Relaxed point defects in Mg8Al16O31 (R3m)

Each is one defect in a periodic cell, named by the atoms that it adds and removes. Nearby atoms may have rearranged, and its site needn't be the most stable one. Unless it was free, the lattice is the bulk crystal's, which may come from another functional.

One Al vacancy (Al31Mg16O62, net moment 1 μB), relaxed in r2SCAN:
109
Lattice="0 6.6025 9.3104 5.7179 -3.3012 9.3104 0 0 -27.9311" pbc="T T T"
O 1.288 -0.744 -22.333
O 0.202 1.478 -22.112
Mg 2.849 -1.645 -21.562
O 1.264 0.73 -19.729
O 2.868 -1.656 -19.644
O 0.002 3.314 -19.587
Al 1.417 -0.818 -18.653
Al 4.256 -0.829 -18.63
Al 0.002 1.641 -18.631
Al 1.413 4.119 -18.606
O 2.832 -0.169 -17.603
O 4.109 -2.373 -17.545
O 1.283 2.571 -17.507
Mg 5.683 -3.281 -17.125
Mg 2.87 1.6 -16.857
Al -0.001 3.293 -16.269
Al 2.851 -1.646 -16.241
O 4.038 -0.733 -15.224
O 1.527 -0.882 -15.088
O 1.225 4.073 -15.033
O 2.846 1.717 -14.942
Al 2.899 -0.088 -13.973
Al 1.452 2.433 -13.959
Al 4.282 2.465 -13.982
O 2.657 -1.534 -12.925
O 1.596 0.949 -12.854
O 4.148 0.933 -12.868
O 2.872 3.135 -12.859
O 0.026 3.18 -12.931
Mg 0.061 -0.035 -12.268
Mg 5.701 -0.033 -12.243
Al 5.633 -3.252 -11.717
Al 2.87 1.645 -11.657
Mg 2.852 -1.647 -11.085
O 4.423 -2.553 -10.414
O 2.853 0.184 -10.39
O 1.586 2.361 -10.4
O 4.143 2.388 -10.394
O 0 5.143 -10.418
Al 4.296 0.821 -9.311
Al 2.846 3.331 -9.32
Al 1.531 0.878 -9.245
O 5.692 -3.286 -8.345
O 1.259 -0.727 -8.288
O 0.005 1.451 -8.284
O 2.894 1.659 -8.305
O 1.562 4.234 -8.293
O 4.445 -0.724 -8.2
O 5.717 1.471 -8.177
Mg 2.861 -1.652 -7.579
Mg 0.049 3.317 -7.547
Al 0.007 -0.004 -6.983
Mg 5.705 -3.294 -6.417
Mg 2.881 1.684 -6.345
O 2.654 3.472 -5.914
O 5.708 -1.469 -5.753
O 1.283 0.719 -5.792
O 4.462 0.745 -5.712
O 2.869 -1.657 -5.632
Al 1.43 -0.826 -4.663
Al 0.006 1.662 -4.672
Al 1.526 4.136 -4.662
Al 4.29 -0.859 -4.638
Al 5.69 1.473 -4.459
O 0.005 -0.003 -3.714
O 1.266 2.543 -3.557
O 4.151 -2.397 -3.529
O 2.862 -0.188 -3.546
O 4.539 2.387 -3.491
Mg 2.879 1.682 -2.933
Al 2.851 -1.646 -2.321
Al 0.01 3.294 -2.347
Mg 5.713 0.001 -1.688
O 1.572 -0.908 -1.069
O 4.126 -0.932 -1.071
O 0.003 1.82 -1.084
O 1.267 4.039 -1.08
O 2.848 1.643 -0.967
Al 2.858 0.018 0.015
Al 1.437 2.471 0
Al 4.298 2.479 -0.011
Al 4.197 -2.423 0.085
Al 0.005 4.838 0.065
O 2.829 -1.633 1.027
O 0.011 3.267 1.005
O 1.584 0.916 1.134
O 4.133 0.904 1.114
O 2.849 3.115 1.111
Al 2.866 1.655 2.352
Mg 2.837 -1.638 2.981
O 4.45 -2.569 3.517
O 0.018 5.132 3.519
O 2.803 0.204 3.588
O 1.586 2.365 3.598
O 4.126 2.394 3.557
O 5.654 -0.022 3.679
Al 4.336 0.827 4.662
Al 2.888 3.317 4.672
Al 1.569 0.938 4.851
O 2.977 1.689 5.69
O 4.439 -0.754 5.762
O 5.694 1.445 5.767
O 1.594 4.218 5.764
Mg 5.712 -3.298 7.52
Mg 2.855 1.654 7.623
O 4.467 0.747 8.221
O 2.87 3.495 8.24
O 4.464 2.571 10.337
Mg 5.7 -0.035 12.276
